Relaxed crystal structures

CsBiCl2F2 (Cmcm), relaxed in r2SCAN+rVV10:
{"group": "Cmcm", "cell": {"a": 5.362, "b": 13.477, "c": 8.673}, "sites": [["Cs", "4a", 0, 0, 0], ["Bi", "4c", 0, 0.2836, 0.25], ["Cl", "8f", 0, 0.3229, 0.5591], ["F", "8g", 0.2524, 0.3966, 0.25]]}

RbBiCl3F (Pmma), relaxed in r2SCAN+rVV10:
{"group": "Pmma", "cell": {"a": 8.855, "b": 4.499, "c": 8.293}, "sites": [["Rb", "2a", 0, 0, 0], ["Bi", "2f", 0.25, 0.5, 0.4093], ["Cl", "2f", 0.25, 0.5, 0.0825], ["Cl", "4j", 0.0562, 0.5, 0.6891], ["F", "2e", 0.25, 0, 0.3835]]}

Rb2BiCl3F2 (P21/m), relaxed in r2SCAN+rVV10:
{"group": "P2_1/m", "cell": {"a": 8.338, "b": 8.895, "c": 6.944, "beta": 126.75}, "sites": [["Rb", "4f", 0.7222, 0.5057, 0.4124], ["Bi", "2e", 0.124, 0.25, 0], ["Cl", "4f", 0.1985, 0.5543, 0.0154], ["Cl", "2e", 0.4456, 0.25, 0.0203], ["F", "2e", -0.0237, 0.25, 0.6032], ["F", "2e", 0.3338, 0.25, 0.3942]]}

Cs2BiCl3F2 (Cmcm), relaxed in r2SCAN+rVV10:
{"group": "Cmcm", "cell": {"a": 11.845, "b": 8.414, "c": 8.968}, "sites": [["Cs", "8e", 0.2125, 0, 0], ["Bi", "4c", 0, 0.3619, 0.25], ["Cl", "4c", 0, 0.0567, 0.25], ["Cl", "8f", 0, 0.3087, 0.5528], ["F", "8g", 0.1854, 0.3201, 0.25]]}

Rb2BiCl3F2 (P21/m), relaxed in r2SCAN+rVV10:
{"group": "P2_1/m", "cell": {"a": 8.158, "b": 8.616, "c": 6.349, "beta": 116.64}, "sites": [["Rb", "4f", 0.3418, 0.5131, 0.6546], ["Bi", "2e", 0.1562, 0.25, 0.0461], ["Cl", "4f", 0.2235, 0.5579, 0.0802], ["Cl", "2e", 1.0128, 0.25, 0.5568], ["F", "2e", 0.3941, 0.25, -0.0092], ["F", "2e", 0.3762, 0.25, 0.4054]]}

RbBiCl2F2 (Cmcm), relaxed in r2SCAN+rVV10:
{"group": "Cmcm", "cell": {"a": 4.274, "b": 14.987, "c": 8.506}, "sites": [["Rb", "4a", 0, 0, 0], ["Bi", "4c", 0, 0.3039, 0.25], ["Cl", "8f", 0, 0.3385, 0.5611], ["F", "4c", 0, 0.4449, 0.25], ["F", "4c", 0, 0.8501, 0.25]]}

RbBiCl2F2 (P21/m), relaxed in r2SCAN+rVV10:
{"group": "P2_1/m", "cell": {"a": 7.55, "b": 4.338, "c": 9.455, "beta": 95.33}, "sites": [["Rb", "2e", 0.227, 0.75, 0.1347], ["Bi", "2e", 0.8566, 0.25, 0.3216], ["Cl", "2e", 0.2118, 0.25, 0.4311], ["Cl", "2e", 0.5592, 0.25, 0.1593], ["F", "2e", 0.9814, 0.25, 0.132], ["F", "2e", 0.8979, 0.75, 0.2662]]}

RbBiCl2F2 (P21/m), relaxed in r2SCAN+rVV10:
{"group": "P2_1/m", "cell": {"a": 7.412, "b": 4.378, "c": 9.522, "beta": 99.4}, "sites": [["Rb", "2e", 0.3498, 0.75, 0.7226], ["Bi", "2e", 0.9309, 0.25, 0.8218], ["Cl", "2e", 0.2792, 0.25, 1.0021], ["Cl", "2e", 0.6476, 0.25, 0.6251], ["F", "2e", 0.1003, 0.25, 0.6699], ["F", "2e", 0.0003, 0.75, 0.799]]}

Rb2BiCl3F2 (Pm), relaxed in r2SCAN+rVV10:
{"group": "Pm", "cell": {"a": 8.22, "b": 8.789, "c": 6.681, "beta": 122.48}, "sites": [["Rb", "2c", 0.315, 0.2743, 0.614], ["Rb", "2c", 0.6952, 0.2787, 0.3679], ["Bi", "1a", 0.1381, 0, 0.0226], ["Bi", "1b", 0.8559, 0.5, 0.9795], ["Cl", "2c", 0.2151, 0.3072, 0.0458], ["Cl", "2c", 0.7802, 0.1972, 0.9359], ["Cl", "1a", 0.9886, 0, 0.5396], ["Cl", "1a", 0.4529, 0, 0.0245], ["F", "1a", 0.3275, 0, 0.4032], ["F", "1b", 0.6088, 0.5, 0.0058], ["F", "1b", 0.617, 0.5, 0.5992], ["F", "1b", 0.9923, 0.5, 0.3724]]}

Rb2Bi2Cl5F3 (Amm2), relaxed in r2SCAN+rVV10:
{"group": "Amm2", "cell": {"a": 8.634, "b": 4.283, "c": 15.417}, "sites": [["Rb", "4c", 0.2797, 0, 0], ["Bi", "2a", 0, 0, 0.2949], ["Bi", "2b", 0.5, 0, 0.6959], ["Cl", "2a", 0, 0, 0.463], ["Cl", "4c", 0.1941, 0, 0.6598], ["Cl", "4c", 0.3104, 0, 0.3311], ["F", "2a", 0, 0, 0.8359], ["F", "2b", 0.5, 0, 0.1497], ["F", "2b", 0.5, 0, 0.5572]]}
